Crystal record: Sc3Sb2 (R-3m)

Sc3Sb2 was built from Ti3Bi2 (R-3m; itself a constructed crystal) by replacing Ti by Sc, then replacing Bi by Sb.

We optimised the atoms and lattice with plane-wave r2SCAN in our DFT code, keeping the symmetry. For comparison we relaxed it with the hybrid HSE06 (our DFT code), PBEsol (our DFT code) and the machine-learned potential PET-OMAD-S.

Computing times, on virtual CPUs of a shared AMD EPYC server
Method | k-points | One run
r2SCAN (our DFT code) | 6×6×6 | 60 s on 1 CPU
PBEsol (our DFT code) | 6×6×6 | 29 s on 1 CPU
r2SCAN+rVV10 (our DFT code) | 6×6×6 | 39 s on 1 CPU
r2SCAN-L (VASP) | 6×6×6 | not given
HSE06 (our DFT code) | 6×6×6 | 42 s on 8 CPUs
HISS (our DFT code) | 6×6×6 | 45 s on 8 CPUs
PET-OMAD-S | n/a | under 1 s on 1 CPU
One run is the wall time to compute the 10-atom cell from scratch, at fixed geometry with those k-points, plus any analysis of its bands, orbitals and charges, which differs between methods.

HSE06 tends to make a metal's bands too wide and its moments too large, so a GGA is often nearer to measurement. The density of states is a broadened average over interpolated bands, and can be 20% or more from the value at the Fermi level itself.

data_Sc3Sb2
_symmetry_space_group_name_H-M 'R-3m'
_symmetry_Int_Tables_number 166
_cell_length_a 6.484
_cell_length_b 6.484
_cell_length_c 21.326
_cell_angle_alpha 90
_cell_angle_beta 90
_cell_angle_gamma 120
loop_
_atom_site_label
_atom_site_fract_x
_atom_site_fract_y
_atom_site_fract_z
Sc1 0.0002 0.5001 0.1015
Sb1 0 0 0.1178
Sb2 0 0 0.3325

Property | r2SCAN | HSE06 | PBEsol | PET-OMAD-S
Formation energy (eV/atom) | −0.783 | −0.766 | −0.696 | −0.710
Volume per atom (Å³) | 25.88 | 25.74 | 24.84 | 24.70
Bulk modulus (GPa) | n/a | n/a | 59 | 54
Density of states at E_F (states/eV per atom) | 0.94 | 0.72 | 0.98 | n/a
Shear modulus (GPa) | n/a | n/a | 31 | 34
Debye temperature from elasticity (K) | n/a | n/a | 282 | 293
Highest phonon at Γ (cm⁻¹) | 287 | 294 | 287 | 286

It has no band gap in r2SCAN, and the states at the Fermi level are mainly Sc d. It has none in HSE06 or HISS either.

At 0 K, r2SCAN finds no imaginary vibration at the zone centre.